Relaxed structures from a DFT study of these cases:
- a 2-atom Rh cluster on β-Si3N4(0001) with 6.0 Si-H and 6.0 NH per nm²
- a single Rh adatom on β-Si3N4(0001) with 6.0 Si-H and 6.0 NH per nm²
- a 3-atom Rh cluster on β-Si3N4(0001) with 6.0 Si-H and 6.0 NH per nm²

They can include metastable forms and reference structures, such as a clean host or a free molecule. Learned potentials proposed many of the starting structures, and made any amorphous part.

A slab (H36N60Rh2Si45), relaxed in rev-vdW-DF2 with the first 60 atoms held:
143
Lattice="13.1581 0 0 -6.5791 11.3953 0 0 0 26.7" pbc="T T F"
H 10.907 0.976 2
H 6.859 1.36 2
H 1.971 1.461 2
H 4.328 4.775 2
H 0.28 5.159 2
H 8.55 5.26 2
H -2.251 8.573 2
H 6.859 8.957 2
H 1.971 9.058 2
H 4.547 1.866 2.36
H -0.658 2.726 2.36
H 9.269 3.005 2.36
H -2.032 5.664 2.36
H 5.922 6.525 2.36
H 2.69 6.803 2.36
H 4.547 9.463 2.36
H -0.657 10.323 2.36
H -3.889 10.601 2.36
N 8.772 0 3.197
Si 10.487 0.212 3.197
Si 7.731 1.379 3.197
Si 1.52 2.207 3.197
N -0.204 2.392 3.197
N 4.609 2.426 3.197
N 8.752 2.779 3.197
N 2.193 3.798 3.197
Si 3.908 4.011 3.197
Si 1.152 5.177 3.197
Si 8.099 6.006 3.197
N -1.97 6.225 3.197
N 6.376 6.19 3.197
N 2.173 6.577 3.197
N -4.386 7.597 3.197
Si -2.672 7.809 3.197
Si 7.731 8.975 3.197
Si 1.52 9.804 3.197
N -0.204 9.989 3.197
N 4.609 10.023 3.197
N -4.406 10.375 3.197
N 4.386 0 4.649
N 10.985 1.02 4.649
N 1.97 1.372 4.649
N 6.782 1.406 4.649
Si 5.059 1.591 4.649
Si -1.152 2.42 4.649
Si 9.251 3.586 4.649
N -2.193 3.798 4.649
N 4.406 4.818 4.649
N 0.203 5.205 4.649
N 8.549 5.171 4.649
Si -1.52 5.39 4.649
Si 5.427 6.218 4.649
Si 2.672 7.384 4.649
N 4.386 7.597 4.649
N -2.173 8.617 4.649
N 1.97 8.969 4.649
N 6.782 9.003 4.649
Si 5.059 9.188 4.649
Si -1.152 10.017 4.649
Si -3.908 11.183 4.649
Si 10.5 0.198 6.111
Si 7.741 1.382 6.106
Si 1.504 2.214 6.107
N -0.226 2.4 6.11
N 4.627 2.415 6.113
N 8.758 2.794 6.117
N 2.194 3.799 6.128
Si 3.914 4.003 6.114
Si 1.151 5.181 6.11
Si 8.08 6.006 6.111
N -1.961 6.22 6.115
N 6.349 6.192 6.122
N 2.18 6.586 6.111
N 8.763 7.596 6.127
Si -2.677 7.807 6.106
Si 7.735 8.989 6.114
Si 1.521 9.796 6.112
N -0.211 9.977 6.113
N 4.609 9.996 6.122
N -4.376 10.379 6.108
N 2.201 11.39 6.132
N 1.951 1.377 7.543
Si -3.884 11.234 7.543
N 11.002 0.992 7.573
N 6.812 1.382 7.56
Si 5.098 1.608 7.59
Si -1.169 2.426 7.58
Si 9.22 3.61 7.595
N 4.387 4.796 7.577
N 0.209 5.178 7.559
N 8.534 5.201 7.574
Si -1.509 5.395 7.587
Si 5.416 6.188 7.607
Si 2.652 7.362 7.599
N -2.218 8.633 7.562
N 1.975 8.968 7.571
N 6.806 9.054 7.569
Si 5.089 9.175 7.594
Si -1.152 10.002 7.579
N 4.411 0.01 7.67
N 10.942 3.809 7.682
N 4.379 7.591 7.715
N -0.174 2.481 8.969
N 4.641 2.465 9.004
N 8.714 2.732 8.994
N 6.415 6.189 9.01
N -2.001 6.287 8.986
N 2.134 6.462 8.982
Si -2.698 7.854 9.048
Si 1.536 9.774 9.046
N -0.166 9.962 8.996
N -4.324 10.398 9.045
Si 10.484 0.26 9.06
Si 7.702 1.341 9.055
Si 1.515 2.059 9.117
Si 3.893 4.014 9.069
Si 1.116 5.054 9.051
Si 8.127 6.035 9.057
Si 7.637 9.026 9.139
N 4.59 10.018 9.081
N 2.19 3.694 9.243
N -4.416 7.66 9.209
N 2.202 11.37 9.202
H -3.454 10.177 9.549
H 3.956 9.372 9.574
H 4.408 1.843 9.785
H -0.644 2.808 9.812
H -2.026 5.729 9.84
H 2.702 6.646 9.812
H 5.991 6.673 9.806
H -0.623 10.335 9.83
H 9.172 3.029 9.856
H 10.974 1.046 10.222
H 6.787 1.345 10.223
H 4.36 4.837 10.217
H 0.18 5.119 10.207
H 8.605 5.228 10.213
H -2.211 8.668 10.2
H 2.01 8.954 10.201
Rh 1.435 0.252 10.461
Rh 6.236 9.831 10.602
H 2.756 1.123 10.773
H 7.362 9.592 11.707

A slab (H36N60Rh3Si45, net moment 1 μB), relaxed in r2SCAN+rVV10 with the first 60 atoms held:
144
Lattice="13.1581 0 0 -6.5791 11.3953 0 0 0 26.7" pbc="T T F"
H 10.907 0.976 2
H 6.859 1.36 2
H 1.971 1.461 2
H 4.328 4.775 2
H 0.28 5.159 2
H 8.55 5.26 2
H -2.251 8.573 2
H 6.859 8.957 2
H 1.971 9.058 2
H 4.547 1.866 2.36
H -0.658 2.726 2.36
H 9.269 3.005 2.36
H -2.032 5.664 2.36
H 5.922 6.525 2.36
H 2.69 6.803 2.36
H 4.547 9.463 2.36
H -0.657 10.323 2.36
H -3.889 10.601 2.36
N 8.772 0 3.197
Si 10.487 0.212 3.197
Si 7.731 1.379 3.197
Si 1.52 2.207 3.197
N -0.204 2.392 3.197
N 4.609 2.426 3.197
N 8.752 2.779 3.197
N 2.193 3.798 3.197
Si 3.908 4.011 3.197
Si 1.152 5.177 3.197
Si 8.099 6.006 3.197
N -1.97 6.225 3.197
N 6.376 6.19 3.197
N 2.173 6.577 3.197
N -4.386 7.597 3.197
Si -2.672 7.809 3.197
Si 7.731 8.975 3.197
Si 1.52 9.804 3.197
N -0.204 9.989 3.197
N 4.609 10.023 3.197
N -4.406 10.375 3.197
N 4.386 0 4.649
N 10.985 1.02 4.649
N 1.97 1.372 4.649
N 6.782 1.406 4.649
Si 5.059 1.591 4.649
Si -1.152 2.42 4.649
Si 9.251 3.586 4.649
N -2.193 3.798 4.649
N 4.406 4.818 4.649
N 0.203 5.205 4.649
N 8.549 5.171 4.649
Si -1.52 5.39 4.649
Si 5.427 6.218 4.649
Si 2.672 7.384 4.649
N 4.386 7.597 4.649
N -2.173 8.617 4.649
N 1.97 8.969 4.649
N 6.782 9.003 4.649
Si 5.059 9.188 4.649
Si -1.152 10.017 4.649
Si -3.908 11.183 4.649
N 8.779 0.002 6.112
Si 10.497 0.192 6.103
Si 7.747 1.39 6.096
Si 1.492 2.211 6.098
N -0.229 2.418 6.098
N 4.627 2.409 6.11
N 8.755 2.804 6.108
N 2.189 3.792 6.114
Si 3.908 3.99 6.097
Si 1.154 5.177 6.096
Si 8.081 6.016 6.096
N -1.958 6.227 6.099
N 6.353 6.18 6.107
N 2.169 6.587 6.101
N -4.387 7.601 6.111
Si -2.672 7.808 6.095
Si 7.751 8.995 6.095
Si 1.522 9.809 6.095
N -0.208 9.977 6.101
N 4.603 9.991 6.102
N -4.375 10.389 6.106
N 11.019 0.98 7.538
N 1.907 1.364 7.539
Si -1.213 2.422 7.536
N 0.205 5.183 7.543
N -2.2 8.63 7.542
N 2.007 8.99 7.541
N 6.806 9.038 7.528
Si 5.095 9.135 7.533
N 6.827 1.39 7.551
Si 5.113 1.596 7.578
Si 9.214 3.631 7.575
N 10.937 3.824 7.649
N 4.37 4.786 7.55
N 8.539 5.219 7.55
Si -1.516 5.405 7.561
Si 5.41 6.163 7.576
Si 2.662 7.384 7.562
Si -1.142 10.005 7.564
Si -3.886 11.231 7.556
N 4.415 0.009 7.658
N 4.385 7.564 7.654
N -2.027 6.294 8.947
N 2.143 6.504 8.949
N -0.111 9.997 8.946
Si 7.767 1.34 9.021
N -0.259 2.499 8.986
N 4.608 2.461 8.968
N 8.718 2.763 8.966
Si 3.865 4.002 9.024
Si 1.135 5.121 9.008
Si 8.11 6.049 9.022
N 6.406 6.155 8.966
Si -2.726 7.857 9.006
Si 1.595 9.825 9.008
N 4.586 9.944 9.008
N -4.308 10.387 9.028
Si 10.627 0.28 9.118
Si 1.467 2.106 9.075
Si 7.63 9.067 9.084
N 8.875 0.007 9.18
N 2.153 3.721 9.175
N 8.713 7.678 9.184
H -0.478 3.362 9.481
H 3.956 9.321 9.512
H -3.444 10.113 9.491
H 4.51 1.882 9.793
H 9.29 2.948 9.782
H -2.128 5.724 9.778
H 5.969 6.605 9.764
H 2.681 6.708 9.782
H -0.556 10.353 9.783
H 6.841 1.325 10.174
H 4.313 4.808 10.179
H 0.194 5.149 10.156
H 8.597 5.259 10.173
H -2.224 8.659 10.152
H 2.043 8.99 10.151
Rh 6.13 10.015 10.418
Rh 12.163 1.105 10.541
Rh 1.566 0.472 10.562
H 6.198 8.445 10.665
H 11.614 0.11 11.663
H 0.985 1.497 11.653

A slab (H36N60Rh3Si45, net moment 1 μB), relaxed in PBEsol with the first 60 atoms held:
144
Lattice="13.1581 0 0 -6.5791 11.3953 0 0 0 26.7" pbc="T T F"
H 10.907 0.976 2
H 6.859 1.36 2
H 1.971 1.461 2
H 4.328 4.775 2
H 0.28 5.159 2
H 8.55 5.26 2
H -2.251 8.573 2
H 6.859 8.957 2
H 1.971 9.058 2
H 4.547 1.866 2.36
H -0.658 2.726 2.36
H 9.269 3.005 2.36
H -2.032 5.664 2.36
H 5.922 6.525 2.36
H 2.69 6.803 2.36
H 4.547 9.463 2.36
H -0.657 10.323 2.36
H -3.889 10.601 2.36
N 8.772 0 3.197
Si 10.487 0.212 3.197
Si 7.731 1.379 3.197
Si 1.52 2.207 3.197
N -0.204 2.392 3.197
N 4.609 2.426 3.197
N 8.752 2.779 3.197
N 2.193 3.798 3.197
Si 3.908 4.011 3.197
Si 1.152 5.177 3.197
Si 8.099 6.006 3.197
N -1.97 6.225 3.197
N 6.376 6.19 3.197
N 2.173 6.577 3.197
N -4.386 7.597 3.197
Si -2.672 7.809 3.197
Si 7.731 8.975 3.197
Si 1.52 9.804 3.197
N -0.204 9.989 3.197
N 4.609 10.023 3.197
N -4.406 10.375 3.197
N 4.386 0 4.649
N 10.985 1.02 4.649
N 1.97 1.372 4.649
N 6.782 1.406 4.649
Si 5.059 1.591 4.649
Si -1.152 2.42 4.649
Si 9.251 3.586 4.649
N -2.193 3.798 4.649
N 4.406 4.818 4.649
N 0.203 5.205 4.649
N 8.549 5.171 4.649
Si -1.52 5.39 4.649
Si 5.427 6.218 4.649
Si 2.672 7.384 4.649
N 4.386 7.597 4.649
N -2.173 8.617 4.649
N 1.97 8.969 4.649
N 6.782 9.003 4.649
Si 5.059 9.188 4.649
Si -1.152 10.017 4.649
Si -3.908 11.183 4.649
N 8.779 0.003 6.125
Si 10.497 0.197 6.111
Si 7.743 1.389 6.103
Si 1.496 2.208 6.104
N -0.228 2.423 6.104
N 4.625 2.409 6.115
N 8.755 2.802 6.113
N 2.19 3.792 6.127
Si 3.909 3.994 6.104
Si 1.149 5.174 6.103
Si 8.083 6.012 6.103
N -1.96 6.229 6.103
N 6.353 6.181 6.112
N 2.169 6.584 6.106
N -4.388 7.601 6.123
Si -2.673 7.814 6.101
Si 7.746 8.993 6.102
Si 1.527 9.806 6.102
N -0.205 9.979 6.105
N 4.598 9.991 6.108
N -4.37 10.385 6.112
Si -1.21 2.428 7.548
N 6.804 9.042 7.54
Si 5.09 9.139 7.548
N 11.023 0.982 7.551
N 1.904 1.357 7.55
N 6.824 1.396 7.563
Si 5.106 1.603 7.591
Si 9.21 3.622 7.589
N 4.376 4.785 7.564
N 0.198 5.183 7.553
N 8.534 5.213 7.562
Si -1.526 5.412 7.574
Si 5.42 6.166 7.592
Si 2.663 7.372 7.575
N -2.196 8.635 7.552
N 2.01 8.984 7.552
Si -1.131 10.011 7.577
Si -3.884 11.222 7.572
N 4.417 0.01 7.676
N 10.933 3.827 7.667
N 4.385 7.563 7.675
Si 7.76 1.333 9.04
N -0.266 2.505 9.016
N 4.601 2.459 8.993
N 8.722 2.757 8.991
Si 3.861 4.009 9.044
Si 1.124 5.11 9.025
Si 8.119 6.049 9.04
N 6.408 6.167 8.995
N -2.037 6.297 8.969
N 2.147 6.49 8.97
Si -2.728 7.871 9.022
Si 1.609 9.821 9.025
N 4.581 9.942 9.036
N -0.102 10.005 8.968
Si 10.637 0.295 9.144
Si 1.463 2.09 9.094
Si 7.616 9.072 9.108
N -4.296 10.388 9.064
N 8.882 0.008 9.214
N 2.147 3.711 9.209
N 8.71 7.686 9.216
H -0.463 3.401 9.488
H 3.92 9.317 9.526
H -3.413 10.073 9.495
H 4.446 1.854 9.803
H 9.345 2.905 9.79
H -2.182 5.707 9.791
H 2.719 6.673 9.798
H 5.985 6.695 9.767
H -0.546 10.404 9.798
H 6.811 1.316 10.192
H 4.318 4.833 10.198
H 0.154 5.138 10.168
H 8.62 5.24 10.19
H -2.214 8.699 10.163
H 2.071 8.962 10.164
Rh 6.112 10.036 10.419
Rh 1.566 0.433 10.55
Rh 12.208 1.115 10.545
H 6.205 8.456 10.636
H 0.895 1.438 11.635
H 11.7 0.079 11.666

A slab (H36N60Rh3Si45, net moment 1 μB), relaxed in rev-vdW-DF2 with the first 60 atoms held:
144
Lattice="13.1581 0 0 -6.5791 11.3953 0 0 0 26.7" pbc="T T F"
H 10.907 0.976 2
H 6.859 1.36 2
H 1.971 1.461 2
H 4.328 4.775 2
H 0.28 5.159 2
H 8.55 5.26 2
H -2.251 8.573 2
H 6.859 8.957 2
H 1.971 9.058 2
H 4.547 1.866 2.36
H -0.658 2.726 2.36
H 9.269 3.005 2.36
H -2.032 5.664 2.36
H 5.922 6.525 2.36
H 2.69 6.803 2.36
H 4.547 9.463 2.36
H -0.657 10.323 2.36
H -3.889 10.601 2.36
N 8.772 0 3.197
Si 10.487 0.212 3.197
Si 7.731 1.379 3.197
Si 1.52 2.207 3.197
N -0.204 2.392 3.197
N 4.609 2.426 3.197
N 8.752 2.779 3.197
N 2.193 3.798 3.197
Si 3.908 4.011 3.197
Si 1.152 5.177 3.197
Si 8.099 6.006 3.197
N -1.97 6.225 3.197
N 6.376 6.19 3.197
N 2.173 6.577 3.197
N -4.386 7.597 3.197
Si -2.672 7.809 3.197
Si 7.731 8.975 3.197
Si 1.52 9.804 3.197
N -0.204 9.989 3.197
N 4.609 10.023 3.197
N -4.406 10.375 3.197
N 4.386 0 4.649
N 10.985 1.02 4.649
N 1.97 1.372 4.649
N 6.782 1.406 4.649
Si 5.059 1.591 4.649
Si -1.152 2.42 4.649
Si 9.251 3.586 4.649
N -2.193 3.798 4.649
N 4.406 4.818 4.649
N 0.203 5.205 4.649
N 8.549 5.171 4.649
Si -1.52 5.39 4.649
Si 5.427 6.218 4.649
Si 2.672 7.384 4.649
N 4.386 7.597 4.649
N -2.173 8.617 4.649
N 1.97 8.969 4.649
N 6.782 9.003 4.649
Si 5.059 9.188 4.649
Si -1.152 10.017 4.649
Si -3.908 11.183 4.649
N 8.779 0.003 6.129
Si 10.5 0.197 6.117
Si 7.741 1.39 6.111
Si 1.495 2.205 6.112
N -0.23 2.42 6.109
N 4.626 2.408 6.121
N 8.756 2.804 6.12
N 2.189 3.791 6.131
Si 3.91 3.995 6.111
Si 1.148 5.176 6.11
Si 8.084 6.011 6.11
N -1.958 6.227 6.11
N 6.352 6.18 6.118
N 2.17 6.587 6.112
N -4.388 7.602 6.128
Si -2.671 7.814 6.109
Si 7.745 8.996 6.109
Si 1.525 9.805 6.109
N -0.208 9.978 6.112
N 4.601 9.99 6.113
N -4.372 10.388 6.117
N 11.026 0.974 7.566
N 1.898 1.359 7.567
N 6.827 1.395 7.578
Si 5.108 1.602 7.6
Si -1.207 2.422 7.559
Si 9.211 3.625 7.598
N 4.373 4.783 7.577
N 0.204 5.186 7.569
N 8.536 5.217 7.576
Si -1.521 5.411 7.584
Si 5.418 6.163 7.6
Si 2.661 7.378 7.585
N -2.198 8.629 7.568
N 2.005 8.989 7.567
N 6.807 9.05 7.556
Si 5.093 9.141 7.557
Si -1.136 10.007 7.586
Si -3.889 11.224 7.581
N 4.415 0.01 7.678
N 10.936 3.824 7.671
N 4.386 7.564 7.677
N -0.265 2.499 9.031
N 4.606 2.457 9.008
N 8.722 2.763 9.006
Si 1.126 5.124 9.05
N 6.403 6.159 9.007
N -2.027 6.291 8.986
N 2.147 6.505 8.989
Si -2.719 7.865 9.047
Si 1.595 9.816 9.05
N -0.115 9.999 8.985
Si 7.756 1.341 9.063
Si 1.469 2.1 9.115
Si 3.87 4.01 9.067
Si 8.116 6.043 9.064
Si 7.624 9.071 9.129
N 4.582 9.937 9.054
N -4.301 10.394 9.075
N 8.872 0.006 9.225
Si 10.627 0.287 9.16
N 2.151 3.723 9.22
N 8.715 7.68 9.23
H -0.484 3.377 9.519
H 3.938 9.306 9.549
H -3.427 10.114 9.535
H 4.493 1.862 9.832
H 9.312 2.947 9.821
H -2.136 5.708 9.817
H 5.964 6.635 9.8
H 2.701 6.71 9.822
H -0.569 10.367 9.823
H 6.82 1.327 10.219
H 4.324 4.823 10.224
H 0.173 5.154 10.199
H 8.607 5.244 10.217
H -2.21 8.675 10.195
H 2.047 8.972 10.196
Rh 6.118 10.019 10.468
Rh 1.576 0.472 10.62
Rh 12.168 1.119 10.593
H 6.159 8.438 10.723
H 11.632 0.105 11.732
H 0.994 1.501 11.725
